Relaxed structures from a DFT study of the reaction O-MoOCl3* + NH3 → O-MoOCl2(NH2)* + HCl (co-reactant's ligand exchange; following O-H* + MoOCl4 → O-MoOCl3* + HCl; the grafted Mo is bonded to one O of the surface) on α-cristobalite SiO2(101) with 4.9 single silanols per nm²

They can include metastable forms and reference structures, such as a clean host or a free molecule. Learned potentials proposed many of the starting structures, and made any amorphous part.

A slab (Cl3H18MoNO65Si32), relaxed in r2SCAN+rVV10 with the first 40 atoms held:
120
Lattice="12.8567 0 0 -2.0524 12.6918 0 0 0 25" pbc="T T F"
H 7.08 2.814 6
H 3.353 5.987 6
H -0.375 9.16 6
H 8.755 12.333 6
H 1.73 0.184 6.474
H 10.859 3.357 6.474
H 7.132 6.53 6.474
H 3.405 9.703 6.474
O 5.86 1.102 7.332
O 2.133 4.275 7.332
O 11.262 7.448 7.332
O 7.535 10.621 7.332
Si 6.589 2.542 7.355
Si 2.862 5.715 7.355
Si -0.866 8.888 7.355
Si 8.264 12.061 7.355
Si 2.254 0.295 7.843
O 9.267 0.518 7.774
Si 11.383 3.467 7.843
O 5.539 3.691 7.774
Si 7.656 6.64 7.843
O 1.812 6.864 7.774
Si 3.929 9.813 7.843
O 10.941 10.037 7.774
O 0 2.816 7.898
O 9.129 5.989 7.898
O 5.402 9.162 7.898
O 1.675 12.335 7.898
Si 5.232 0.017 8.345
O 2.383 1.84 8.29
Si 1.505 3.19 8.345
O 11.512 5.013 8.29
Si 10.634 6.363 8.345
O 7.785 8.186 8.29
Si 6.907 9.536 8.345
O 4.058 11.358 8.29
O 7.806 2.577 8.414
O 4.078 5.75 8.414
O 0.351 8.923 8.414
O 9.481 12.096 8.414
Si 5.381 4.898 8.846
Si 1.649 8.065 8.849
Si 9.103 1.719 8.852
O 10.408 2.672 8.865
O 6.682 5.851 8.862
O 2.952 9.02 8.863
Si 10.778 11.236 8.852
O -0.776 12.193 8.865
O 5.25 0.633 9.836
O 1.518 3.799 9.844
O 10.673 6.998 9.824
O 6.938 10.185 9.819
O 8.879 1.154 10.347
O 1.455 7.474 10.338
O 10.577 10.652 10.345
O 5.204 4.348 10.353
O 5.476 8.543 11.242
Si 4.61 0.403 11.296
O 0.062 2.169 11.303
Si 0.862 3.574 11.303
O 9.241 5.341 11.271
Si 10.029 6.758 11.277
Si 6.286 9.947 11.269
O 1.748 11.697 11.315
O 3.607 1.636 11.61
O -0.127 4.799 11.65
O 9.006 7.961 11.601
O 5.281 11.157 11.618
Si 9.401 1.33 11.87
Si 5.723 4.568 11.87
Si 1.979 7.684 11.856
Si 11.083 10.83 11.872
O 10.865 0.672 12.016
O 3.449 7.045 12.048
O 7.176 3.914 12.091
O -0.303 10.2 12.067
O 2.115 9.25 12.217
O 9.544 2.89 12.273
O 5.852 6.127 12.279
O -1.654 12.395 12.269
O 5.778 0.435 12.411
Si 12.389 1.067 12.369
O 2.039 3.569 12.425
Si 8.726 4.274 12.381
O 11.195 6.776 12.396
Si 4.973 7.48 12.359
O 7.452 9.934 12.385
Si 1.232 10.592 12.39
Si 3.415 2.788 12.718
O 4.649 3.811 12.813
Si -0.331 5.943 12.788
O 0.952 6.921 12.841
Si 8.77 9.071 12.76
O 10.052 10.052 12.847
Si 5.045 12.263 12.779
O 8.372 0.564 12.852
O 5.222 8.102 13.844
O 12.552 1.708 13.852
O 9.025 4.859 13.871
O 1.487 11.123 13.895
H 4.902 8.994 14.03
H 8.772 5.768 14.072
O 3.316 2.067 14.181
O 8.52 8.312 14.177
O 4.815 11.473 14.179
O -0.496 5.286 14.262
H 0.803 11.597 14.39
H 0.115 1.135 14.513
H 11.486 4.926 14.45
H 7.6 8.307 14.465
H 4.03 11.709 14.685
H 1.023 3.259 15.001
Cl 1.627 0.173 15.807
N 1.494 3.255 15.906
Mo 3.412 1.801 16.013
O 4.601 0.629 16.09
H 1.739 4.221 16.105
Cl 4.632 3.728 16.227
H 0.798 2.986 16.593
Cl 2.888 1.894 18.262

A slab (Cl3H18MoNO65Si32), relaxed in r2SCAN+rVV10 with the first 40 atoms held:
120
Lattice="12.8567 0 0 -2.0524 12.6918 0 0 0 25" pbc="T T F"
H 7.08 2.814 6
H 3.353 5.987 6
H -0.375 9.16 6
H 8.755 12.333 6
H 1.73 0.184 6.474
H 10.859 3.357 6.474
H 7.132 6.53 6.474
H 3.405 9.703 6.474
O 5.86 1.102 7.332
O 2.133 4.275 7.332
O 11.262 7.448 7.332
O 7.535 10.621 7.332
Si 6.589 2.542 7.355
Si 2.862 5.715 7.355
Si -0.866 8.888 7.355
Si 8.264 12.061 7.355
Si 2.254 0.295 7.843
O 9.267 0.518 7.774
Si 11.383 3.467 7.843
O 5.539 3.691 7.774
Si 7.656 6.64 7.843
O 1.812 6.864 7.774
Si 3.929 9.813 7.843
O 10.941 10.037 7.774
O 0 2.816 7.898
O 9.129 5.989 7.898
O 5.402 9.162 7.898
O 1.675 12.335 7.898
Si 5.232 0.017 8.345
O 2.383 1.84 8.29
Si 1.505 3.19 8.345
O 11.512 5.013 8.29
Si 10.634 6.363 8.345
O 7.785 8.186 8.29
Si 6.907 9.536 8.345
O 4.058 11.358 8.29
O 7.806 2.577 8.414
O 4.078 5.75 8.414
O 0.351 8.923 8.414
O 9.481 12.096 8.414
Si 9.101 1.719 8.846
Si 5.379 4.894 8.849
O 10.41 2.668 8.866
O 6.681 5.848 8.863
Si 1.649 8.065 8.851
O 2.952 9.02 8.864
Si 10.777 11.239 8.85
O -0.773 12.192 8.865
O 5.254 0.634 9.84
O 1.549 3.802 9.837
O 10.659 6.99 9.834
O 6.955 10.174 9.822
O 8.862 1.143 10.333
O 5.195 4.323 10.348
O 1.451 7.487 10.345
O 10.561 10.676 10.346
O 5.527 8.491 11.238
Si 4.657 0.371 11.314
O 0.137 2.131 11.295
Si 0.916 3.548 11.294
O 9.293 5.282 11.274
Si 10.04 6.718 11.299
Si 6.33 9.895 11.277
O 1.833 11.644 11.318
O -0.101 4.748 11.639
O 5.302 11.09 11.632
O 3.637 1.569 11.692
O 9.014 7.902 11.678
Si 9.434 1.306 11.836
O 10.899 0.638 11.92
Si 5.743 4.517 11.861
Si 1.998 7.656 11.859
Si 11.101 10.827 11.863
O 7.199 3.852 12.033
O 3.471 7.021 12.008
O -0.282 10.182 11.977
Si 12.403 1.041 12.341
O 9.595 2.857 12.259
O 5.865 6.073 12.269
Si 4.999 7.431 12.349
O 2.114 9.213 12.28
O -1.627 12.382 12.308
O 5.838 0.384 12.418
O 2.092 3.563 12.41
Si 8.733 4.226 12.372
O 11.223 6.716 12.404
O 7.494 9.894 12.39
Si 1.231 10.564 12.368
O 8.429 0.533 12.839
Si 3.441 2.756 12.766
O 4.702 3.748 12.831
Si -0.302 5.889 12.775
O 0.984 6.864 12.84
Si 8.816 9.054 12.81
O 10.095 10.04 12.842
Si 5.115 12.218 12.769
O 5.219 8.034 13.839
O 12.5 1.614 13.863
O 8.811 4.846 13.864
O 1.216 11.167 13.875
H 12.211 2.514 14.049
H 4.988 8.951 14.025
O 3.239 2.098 14.244
H 9.666 5.086 14.235
O -0.593 5.183 14.211
O 4.917 11.394 14.158
O 8.664 8.443 14.294
H 2.031 11.468 14.296
H 7.861 7.951 14.49
H 0.153 4.961 14.781
H 4.75 11.894 14.964
H 0.042 12.359 15.09
H 0.907 0.783 15.236
N 1.718 0.385 15.709
Cl 4.82 0.268 16.055
Mo 3.324 2.107 16.106
Cl 1.425 3.489 16.156
O 4.48 3.279 16.361
H -0.658 12.618 16.553
Cl 2.888 1.587 18.316

A slab (Cl3H18MoNO65Si32), relaxed in r2SCAN+rVV10 with the first 40 atoms held:
120
Lattice="12.8567 0 0 -2.0524 12.6918 0 0 0 25" pbc="T T F"
H 7.08 2.814 6
H 3.353 5.987 6
H -0.375 9.16 6
H 8.755 12.333 6
H 1.73 0.184 6.474
H 10.859 3.357 6.474
H 7.132 6.53 6.474
H 3.405 9.703 6.474
O 5.86 1.102 7.332
O 2.133 4.275 7.332
O 11.262 7.448 7.332
O 7.535 10.621 7.332
Si 6.589 2.542 7.355
Si 2.862 5.715 7.355
Si -0.866 8.888 7.355
Si 8.264 12.061 7.355
Si 2.254 0.295 7.843
O 9.267 0.518 7.774
Si 11.383 3.467 7.843
O 5.539 3.691 7.774
Si 7.656 6.64 7.843
O 1.812 6.864 7.774
Si 3.929 9.813 7.843
O 10.941 10.037 7.774
O 0 2.816 7.898
O 9.129 5.989 7.898
O 5.402 9.162 7.898
O 1.675 12.335 7.898
Si 5.232 0.017 8.345
O 2.383 1.84 8.29
Si 1.505 3.19 8.345
O 11.512 5.013 8.29
Si 10.634 6.363 8.345
O 7.785 8.186 8.29
Si 6.907 9.536 8.345
O 4.058 11.358 8.29
O 7.806 2.577 8.414
O 4.078 5.75 8.414
O 0.351 8.923 8.414
O 9.481 12.096 8.414
Si 9.105 1.717 8.849
Si 5.38 4.896 8.847
Si 10.776 11.237 8.848
O 10.407 2.673 8.864
O 6.682 5.848 8.866
Si 1.649 8.065 8.854
O 2.953 9.019 8.863
O -0.774 12.191 8.865
O 5.268 0.631 9.84
O 1.523 3.817 9.832
O 10.646 7.008 9.823
O 6.952 10.183 9.818
O 8.905 1.128 10.339
O 10.552 10.655 10.333
O 5.2 4.334 10.355
O 1.454 7.494 10.351
Si 4.664 0.386 11.312
O 0.134 2.166 11.326
Si 0.902 3.585 11.301
O 9.298 5.335 11.311
Si 10.04 6.773 11.299
O 5.521 8.524 11.255
Si 6.326 9.929 11.275
O 1.831 11.669 11.342
O 3.657 1.61 11.649
O 5.299 11.13 11.617
O -0.101 4.787 11.668
O 9.004 7.954 11.665
Si 9.464 1.323 11.846
Si -1.741 10.826 11.84
Si 5.757 4.548 11.859
Si 1.99 7.677 11.87
O -0.274 10.164 11.937
O 10.928 0.666 12.002
O 3.467 7.04 12.02
O 7.21 3.894 12.06
O 9.599 2.884 12.22
O -1.589 12.386 12.239
O 5.858 6.1 12.282
O 2.123 9.235 12.281
O 5.841 0.421 12.423
Si 12.455 1.05 12.372
O 2.122 3.622 12.374
Si 8.755 4.251 12.387
O 11.241 6.817 12.376
Si 4.989 7.461 12.356
O 7.491 9.947 12.386
Si 1.22 10.576 12.38
Si 3.447 2.787 12.721
O 8.433 0.566 12.843
O 4.725 3.766 12.85
Si -0.327 5.941 12.79
Si 8.813 9.103 12.802
O 10.101 10.075 12.841
Si 5.121 12.252 12.761
O 0.982 6.89 12.857
O -0.239 1.695 13.852
O 8.849 4.819 13.899
O 5.214 8.058 13.853
O 1.145 11.164 13.881
H 4.966 8.974 14.027
O 4.926 11.416 14.147
O 3.225 2.1 14.188
H 9.725 5.029 14.248
O -0.715 5.293 14.223
O 8.634 8.489 14.284
H 1.911 11.529 14.335
H 7.782 8.089 14.479
H 0.039 1.13 14.58
H -0.131 4.632 14.612
H 5.179 3.741 15.006
H 4.783 11.902 14.962
Mo 3.034 1.99 16.026
N 4.921 3.499 15.961
Cl 1.889 4.028 15.959
Cl 4.781 0.397 16.083
O 1.72 0.961 16.134
H 5.738 3.1 16.411
H 4.699 4.362 16.445
Cl 3.361 2.321 18.289

A slab (Cl3H18MoNO65Si32), relaxed in r2SCAN+rVV10 with the first 40 atoms held:
120
Lattice="12.8567 0 0 -2.0524 12.6918 0 0 0 25" pbc="T T F"
H 7.08 2.814 6
H 3.353 5.987 6
H -0.375 9.16 6
H 8.755 12.333 6
H 1.73 0.184 6.474
H 10.859 3.357 6.474
H 7.132 6.53 6.474
H 3.405 9.703 6.474
O 5.86 1.102 7.332
O 2.133 4.275 7.332
O 11.262 7.448 7.332
O 7.535 10.621 7.332
Si 6.589 2.542 7.355
Si 2.862 5.715 7.355
Si -0.866 8.888 7.355
Si 8.264 12.061 7.355
Si 2.254 0.294 7.843
O 9.266 0.518 7.774
Si 11.383 3.467 7.843
O 5.539 3.691 7.774
Si 7.656 6.64 7.843
O 1.812 6.864 7.774
Si 3.929 9.813 7.843
O 10.942 10.037 7.774
O 0 2.816 7.898
O 9.129 5.989 7.898
O 5.402 9.162 7.898
O 1.675 12.335 7.898
Si 5.232 0.017 8.345
O 2.383 1.84 8.29
Si 1.505 3.19 8.345
O 11.512 5.013 8.29
Si 10.634 6.363 8.345
O 7.785 8.186 8.29
Si 6.907 9.536 8.345
O 4.058 11.358 8.29
O 7.806 2.577 8.414
O 4.078 5.75 8.414
O 0.351 8.923 8.414
O 9.48 12.096 8.414
Si 9.102 1.719 8.847
Si 5.379 4.894 8.85
O 10.41 2.668 8.867
O 6.681 5.847 8.864
Si 1.649 8.065 8.851
O 2.952 9.02 8.864
Si 10.777 11.238 8.85
O -0.774 12.192 8.866
O 5.255 0.636 9.839
O 1.547 3.803 9.837
O 10.659 6.991 9.833
O 6.956 10.177 9.821
O 8.863 1.145 10.335
O 5.192 4.322 10.348
O 1.453 7.487 10.346
O 10.563 10.674 10.346
O 5.537 8.489 11.239
Si 4.663 0.374 11.314
O 0.145 2.133 11.305
Si 0.922 3.551 11.298
O 9.307 5.281 11.28
Si 10.046 6.72 11.301
Si 6.335 9.896 11.278
O 1.841 11.645 11.322
O -0.096 4.749 11.649
O 5.304 11.086 11.637
O 3.642 1.57 11.695
O 9.016 7.901 11.679
Si 9.439 1.304 11.836
O 10.906 0.638 11.915
Si 5.749 4.514 11.857
Si 2.006 7.656 11.859
Si -1.75 10.824 11.861
O 7.207 3.849 12.018
O 3.479 7.021 12.007
O -0.275 10.181 11.973
Si 12.409 1.038 12.342
O 9.6 2.854 12.264
O 5.874 6.069 12.266
Si 5.008 7.427 12.347
O 2.124 9.213 12.279
O -1.621 12.379 12.306
O 5.847 0.39 12.415
O 2.102 3.569 12.409
Si 8.737 4.224 12.372
O 11.232 6.726 12.403
O 7.502 9.898 12.388
Si 1.238 10.562 12.367
O 8.438 0.529 12.84
Si 3.449 2.758 12.767
O 4.714 3.745 12.834
Si -0.296 5.896 12.78
O 0.994 6.866 12.842
Si 8.821 9.054 12.81
O 10.105 10.036 12.843
Si 5.12 12.22 12.77
O 5.231 8.027 13.839
O 12.501 1.6 13.869
O 8.798 4.84 13.865
O 1.22 11.16 13.877
H 4.985 8.939 14.03
H 12.203 2.494 14.063
O 3.241 2.102 14.246
H 9.645 5.098 14.242
O -0.591 5.202 14.219
O 4.915 11.402 14.162
O 8.663 8.443 14.294
H 2.037 11.453 14.3
H 7.847 7.973 14.491
H 0.155 4.97 14.786
H 4.746 11.907 14.964
H 0.052 12.349 15.093
H 0.912 0.771 15.225
N 1.722 0.379 15.705
Cl 4.821 0.271 16.061
Mo 3.319 2.104 16.108
Cl 1.414 3.477 16.152
O 4.47 3.28 16.37
H -0.656 12.617 16.55
Cl 2.88 1.576 18.316

A slab (Cl2H17MoNO65Si32), relaxed in r2SCAN+rVV10 with the first 40 atoms held:
118
Lattice="12.8567 0 0 -2.0524 12.6918 0 0 0 25" pbc="T T F"
H 7.08 2.814 6
H 3.353 5.987 6
H -0.375 9.16 6
H 8.755 12.333 6
H 1.73 0.184 6.474
H 10.859 3.357 6.474
H 7.132 6.53 6.474
H 3.405 9.703 6.474
O 5.86 1.102 7.332
O 2.133 4.275 7.332
O 11.262 7.448 7.332
O 7.535 10.621 7.332
Si 6.589 2.542 7.355
Si 2.862 5.715 7.355
Si -0.866 8.888 7.355
Si 8.264 12.061 7.355
Si 2.254 0.295 7.843
O 9.267 0.518 7.774
Si 11.383 3.467 7.843
O 5.539 3.691 7.774
Si 7.656 6.64 7.843
O 1.812 6.864 7.774
Si 3.929 9.813 7.843
O 10.941 10.037 7.774
O 0 2.816 7.898
O 9.129 5.989 7.898
O 5.402 9.162 7.898
O 1.675 12.335 7.898
Si 5.232 0.017 8.345
O 2.383 1.84 8.29
Si 1.505 3.19 8.345
O 11.512 5.013 8.29
Si 10.634 6.363 8.345
O 7.785 8.186 8.29
Si 6.907 9.536 8.345
O 4.058 11.358 8.29
O 7.806 2.577 8.414
O 4.078 5.75 8.414
O 0.351 8.923 8.414
O 9.481 12.096 8.414
Si 9.101 1.72 8.843
O 10.408 2.67 8.865
Si 5.378 4.892 8.856
O 6.681 5.847 8.863
Si 1.649 8.065 8.857
O 2.954 9.019 8.865
Si 10.778 11.239 8.856
O -0.772 12.189 8.864
O 5.25 0.626 9.839
O 1.563 3.823 9.827
O 10.663 6.998 9.826
O 6.942 10.172 9.824
O 8.848 1.144 10.327
O 5.198 4.33 10.362
O 1.446 7.516 10.366
O 10.57 10.691 10.362
O 0.11 2.119 11.176
O 9.223 5.312 11.23
O 5.499 8.469 11.21
Si 4.623 0.376 11.301
Si 0.891 3.534 11.262
Si 10.008 6.729 11.271
Si 6.276 9.889 11.258
O 1.775 11.657 11.309
O 3.607 1.58 11.647
O -0.138 4.732 11.594
O 8.991 7.931 11.625
O 5.24 11.081 11.599
Si 9.397 1.33 11.834
O 10.866 0.689 11.946
Si 5.678 4.523 11.899
Si 1.916 7.678 11.909
Si 11.045 10.873 11.902
O 7.153 3.915 12.137
O 3.405 7.091 12.109
O -0.34 10.241 12.1
O 9.529 2.886 12.241
Si 12.377 1.118 12.313
O 5.777 6.083 12.307
O -1.693 12.429 12.332
O 5.806 0.387 12.403
O 2.035 3.528 12.408
Si 8.707 4.27 12.368
O 11.173 6.725 12.392
Si 4.947 7.466 12.366
O 1.999 9.228 12.367
O 7.427 9.91 12.389
Si 1.193 10.626 12.411
Si 5.082 12.218 12.738
O 8.387 0.538 12.816
Si 3.378 2.711 12.78
O 4.633 3.727 12.845
Si -0.375 5.841 12.75
O 0.895 6.84 12.843
Si 8.748 9.058 12.764
O 10.009 10.066 12.846
O 12.462 1.934 13.715
O 8.945 4.94 13.835
O 5.132 8.207 13.809
O 1.422 11.378 13.843
O 3.167 1.995 14.22
H -0.438 4.166 14.223
H 9.854 4.902 14.166
O -0.721 5.088 14.15
H 6.024 8.189 14.181
O 8.394 8.348 14.184
H 4.797 10.562 14.23
O 4.914 11.52 14.201
H 0.097 1.504 14.44
H 8.769 7.478 14.357
H 1.276 10.894 14.668
H 5.849 -0.001 15.133
N 5.381 0.804 15.564
Cl 1.226 0.318 15.736
Mo 3.505 1.007 15.789
H 6.016 1.335 16.148
Cl 1.604 11.587 16.912
O 3.492 2.135 16.994

A slab (Cl2H17MoNO65Si32), relaxed in r2SCAN+rVV10 with the first 40 atoms held:
118
Lattice="12.8567 0 0 -2.0524 12.6918 0 0 0 25" pbc="T T F"
H 7.08 2.814 6
H 3.353 5.987 6
H -0.375 9.16 6
H 8.755 12.333 6
H 1.73 0.184 6.474
H 10.859 3.357 6.474
H 7.132 6.53 6.474
H 3.405 9.703 6.474
O 5.86 1.102 7.332
O 2.133 4.275 7.332
O 11.262 7.448 7.332
O 7.535 10.621 7.332
Si 6.589 2.542 7.355
Si 2.862 5.715 7.355
Si -0.866 8.888 7.355
Si 8.264 12.061 7.355
Si 2.254 0.295 7.843
O 9.267 0.518 7.774
Si 11.383 3.467 7.843
O 5.539 3.691 7.774
Si 7.656 6.64 7.843
O 1.812 6.864 7.774
Si 3.929 9.813 7.843
O 10.941 10.037 7.774
O 0 2.816 7.898
O 9.129 5.989 7.898
O 5.402 9.162 7.898
O 1.675 12.335 7.898
Si 5.232 0.017 8.345
O 2.383 1.84 8.29
Si 1.505 3.19 8.345
O 11.512 5.013 8.29
Si 10.634 6.363 8.345
O 7.785 8.186 8.29
Si 6.907 9.536 8.345
O 4.058 11.358 8.29
O 7.806 2.577 8.414
O 4.078 5.75 8.414
O 0.351 8.923 8.414
O 9.481 12.096 8.414
Si 5.38 4.896 8.847
Si 10.778 11.239 8.849
Si 9.105 1.717 8.851
O 10.407 2.673 8.864
O 6.682 5.849 8.864
Si 1.648 8.065 8.854
O 2.953 9.019 8.864
O -0.773 12.191 8.865
O 5.263 0.644 9.838
O 1.53 3.813 9.831
O 10.637 6.993 9.831
O 6.958 10.168 9.823
O 8.903 1.13 10.341
O 5.197 4.328 10.347
O 10.563 10.671 10.342
O 1.44 7.499 10.352
Si 4.63 0.378 11.296
O 0.076 2.149 11.263
Si 0.864 3.56 11.274
O 9.239 5.341 11.317
Si 10.01 6.766 11.301
O 5.486 8.524 11.253
Si 6.306 9.92 11.27
O 1.83 11.638 11.26
O -0.144 4.768 11.615
O 5.297 11.144 11.579
O 3.606 1.577 11.66
O 8.994 7.966 11.655
Si 9.421 1.329 11.863
Si 5.705 4.539 11.869
Si 1.952 7.668 11.88
Si 11.085 10.853 11.862
O 3.432 7.048 12.041
O -0.302 10.204 12.017
O 10.885 0.684 12.058
O 7.158 3.881 12.101
O 9.55 2.893 12.235
O 5.815 6.095 12.277
O 2.064 9.224 12.31
O -1.627 12.412 12.272
O 5.797 0.401 12.433
Si 12.419 1.081 12.374
O 2.042 3.571 12.387
Si 8.703 4.259 12.399
O 11.205 6.787 12.39
Si 4.96 7.463 12.364
O 7.455 9.932 12.399
Si 1.224 10.603 12.353
Si 3.383 2.759 12.74
O 8.369 0.576 12.84
O 4.653 3.749 12.815
Si -0.36 5.894 12.764
O 0.935 6.863 12.844
Si 8.788 9.1 12.805
O 10.063 10.092 12.845
Si 5.084 12.22 12.759
O -0.255 1.775 13.833
O 1.408 11.369 13.771
O 8.811 4.831 13.91
O 5.202 8.065 13.852
H 4.983 8.988 14.029
H 6.066 1.788 14.138
O 4.913 11.38 14.132
O 3.185 2.106 14.215
H 9.685 5.068 14.244
O -0.706 5.179 14.18
H -0.365 4.29 14.329
O 8.637 8.466 14.28
H 0.307 1.33 14.483
H 7.801 8.036 14.487
H 0.801 11.229 14.505
H 4.326 11.676 14.841
N 5.713 1.973 15.074
H 6.36 2.535 15.616
Mo 4.006 1.417 15.755
Cl 1.893 0.289 16.021
Cl 2.862 12.126 16.585
O 3.916 2.448 17.043

A slab (Cl2H17MoNO65Si32), relaxed in r2SCAN+rVV10 with the first 40 atoms held:
118
Lattice="12.8567 0 0 -2.0524 12.6918 0 0 0 25" pbc="T T F"
H 7.08 2.814 6
H 3.353 5.987 6
H -0.375 9.16 6
H 8.755 12.333 6
H 1.73 0.184 6.474
H 10.859 3.357 6.474
H 7.132 6.53 6.474
H 3.405 9.703 6.474
O 5.86 1.102 7.332
O 2.133 4.275 7.332
O 11.262 7.448 7.332
O 7.535 10.621 7.332
Si 6.589 2.542 7.355
Si 2.862 5.715 7.355
Si -0.866 8.888 7.355
Si 8.264 12.061 7.355
Si 2.254 0.295 7.843
O 9.267 0.518 7.774
Si 11.383 3.467 7.843
O 5.539 3.691 7.774
Si 7.656 6.64 7.843
O 1.812 6.864 7.774
Si 3.929 9.813 7.843
O 10.941 10.037 7.774
O 0 2.816 7.898
O 9.129 5.989 7.898
O 5.402 9.162 7.898
O 1.675 12.335 7.898
Si 5.232 0.017 8.345
O 2.383 1.84 8.29
Si 1.505 3.19 8.345
O 11.512 5.013 8.29
Si 10.634 6.363 8.345
O 7.785 8.186 8.29
Si 6.907 9.536 8.345
O 4.058 11.358 8.29
O 7.806 2.577 8.414
O 4.078 5.75 8.414
O 0.351 8.923 8.414
O 9.481 12.096 8.414
Si 5.379 4.896 8.845
Si 10.777 11.24 8.849
Si 9.102 1.718 8.85
O 10.409 2.669 8.865
O 6.682 5.848 8.865
Si 1.649 8.065 8.853
O 2.952 9.02 8.864
O -0.773 12.191 8.866
O 5.249 0.629 9.84
O 1.558 3.809 9.833
O 10.666 6.987 9.836
O 6.947 10.173 9.823
O 8.879 1.141 10.34
O 5.182 4.326 10.342
O 1.448 7.49 10.348
O 10.558 10.684 10.348
O 5.493 8.515 11.244
Si 4.65 0.37 11.312
O 0.146 2.113 11.255
Si 0.906 3.539 11.277
O 9.294 5.293 11.283
Si 10.048 6.725 11.304
Si 6.313 9.913 11.278
O 1.824 11.644 11.332
O -0.126 4.725 11.62
O 5.307 11.121 11.636
O 3.624 1.577 11.664
O 9.025 7.914 11.672
Si 5.736 4.535 11.848
Si 9.43 1.311 11.852
Si 1.976 7.656 11.871
Si 11.089 10.832 11.867
O 10.903 0.658 11.963
O 7.188 3.865 12.018
O 3.452 7.025 12.029
O -0.295 10.19 11.995
Si 12.418 1.06 12.339
O 9.573 2.867 12.26
O 5.853 6.09 12.255
O 2.092 9.211 12.299
O -1.629 12.385 12.325
O 5.832 0.423 12.41
O 2.079 3.57 12.404
Si 8.718 4.236 12.371
O 11.227 6.717 12.416
Si 4.981 7.445 12.351
O 7.479 9.892 12.39
Si 1.223 10.569 12.393
Si 3.441 2.77 12.726
O 8.426 0.532 12.849
O 4.693 3.764 12.82
Si -0.311 5.852 12.772
O 0.96 6.847 12.837
Si 8.804 9.059 12.807
O 10.08 10.051 12.847
Si 5.092 12.24 12.785
O 12.535 1.815 13.78
O 5.218 8.037 13.844
O 8.766 4.854 13.865
O 1.366 11.163 13.894
H 4.951 8.943 14.041
O 3.247 2.102 14.21
H -0.539 4.144 14.191
O -0.515 5.11 14.206
H 9.592 5.201 14.215
O 4.859 11.455 14.187
O 8.642 8.433 14.285
H 0.599 11.529 14.346
H -0.058 1.288 14.542
H 7.793 8.028 14.492
H 4.149 11.771 14.755
H 1.764 3.874 15.088
O 1.673 0.314 15.513
Mo 2.736 1.573 15.899
N 1.803 3.283 15.908
Cl 4.857 0.784 16.352
H 1.391 3.702 16.725
Cl 2.311 1.688 18.159

A slab (Cl2H17MoNO65Si32), relaxed in r2SCAN+rVV10 with the first 40 atoms held:
118
Lattice="12.8567 0 0 -2.0524 12.6918 0 0 0 25" pbc="T T F"
H 7.08 2.814 6
H 3.353 5.987 6
H -0.375 9.16 6
H 8.755 12.333 6
H 1.73 0.184 6.474
H 10.859 3.357 6.474
H 7.132 6.53 6.474
H 3.405 9.703 6.474
O 5.86 1.102 7.332
O 2.133 4.275 7.332
O 11.262 7.448 7.332
O 7.535 10.621 7.332
Si 6.589 2.542 7.355
Si 2.862 5.715 7.355
Si -0.866 8.888 7.355
Si 8.264 12.061 7.355
Si 2.254 0.294 7.843
O 9.266 0.518 7.774
Si 11.383 3.467 7.843
O 5.539 3.691 7.774
Si 7.656 6.64 7.843
O 1.812 6.864 7.774
Si 3.929 9.813 7.843
O 10.942 10.037 7.774
O 0 2.816 7.898
O 9.129 5.989 7.898
O 5.402 9.162 7.898
O 1.675 12.335 7.898
Si 5.232 0.017 8.345
O 2.383 1.84 8.29
Si 1.505 3.19 8.345
O 11.512 5.013 8.29
Si 10.634 6.363 8.345
O 7.785 8.186 8.29
Si 6.907 9.536 8.345
O 4.058 11.358 8.29
O 7.806 2.577 8.414
O 4.078 5.75 8.414
O 0.351 8.923 8.414
O 9.48 12.096 8.414
Si 9.104 1.719 8.848
Si 5.379 4.894 8.848
Si 10.777 11.24 8.847
O 10.409 2.671 8.865
O 6.681 5.849 8.864
Si 1.648 8.063 8.853
O 2.952 9.018 8.865
O -0.772 12.189 8.866
O 5.247 0.64 9.838
O 1.568 3.803 9.838
O 10.659 6.997 9.828
O 6.937 10.166 9.831
O 8.891 1.132 10.335
O 5.198 4.32 10.344
O 1.435 7.489 10.348
O 10.55 10.675 10.341
O 0.161 2.078 11.218
O 5.543 8.454 11.249
Si 4.663 0.326 11.306
Si 0.93 3.499 11.285
O 9.31 5.276 11.266
Si 10.056 6.712 11.296
Si 6.335 9.865 11.294
O 1.869 11.579 11.265
O -0.1 4.683 11.649
O 3.618 1.483 11.738
O 9.021 7.885 11.685
O 5.295 11.033 11.699
Si 9.458 1.304 11.841
Si 5.74 4.494 11.859
Si 1.978 7.617 11.868
Si 11.1 10.82 11.852
O 10.926 0.647 11.961
O 7.207 3.854 12.029
O 3.46 6.995 11.987
O -0.283 10.167 11.954
Si 12.444 1.048 12.334
O 9.597 2.856 12.253
O 5.844 6.043 12.3
O 2.094 9.17 12.321
Si 1.238 10.536 12.331
O -1.603 12.367 12.312
O 5.85 0.346 12.396
O 2.09 3.486 12.42
Si 8.742 4.225 12.366
O 11.256 6.726 12.378
Si 4.981 7.404 12.352
O 7.507 9.869 12.399
O 8.448 0.521 12.83
Si 3.447 2.698 12.788
O 4.701 3.698 12.805
Si -0.316 5.831 12.773
O 0.979 6.801 12.841
Si 8.835 9.037 12.815
O 10.105 10.035 12.842
Si 5.131 12.212 12.789
O 12.554 1.79 13.775
O 5.165 8.011 13.847
O 1.348 11.207 13.818
O 8.834 4.858 13.854
H 4.971 8.94 14.01
H 9.711 5.022 14.22
O -0.654 5.132 14.2
H 0.525 11.489 14.248
O 4.946 11.479 14.236
O 3.301 2.11 14.308
H -0.388 4.211 14.303
O 8.705 8.429 14.304
H 0.24 1.359 14.454
H 7.989 7.81 14.47
H 5.047 12.056 15
Cl 6.047 1.9 15.288
H 2.544 11.38 15.545
Cl 1.646 0.204 15.739
Mo 3.901 1.157 15.802
N 2.461 12.105 16.256
O 3.684 1.962 17.23
H 2.569 11.768 17.205
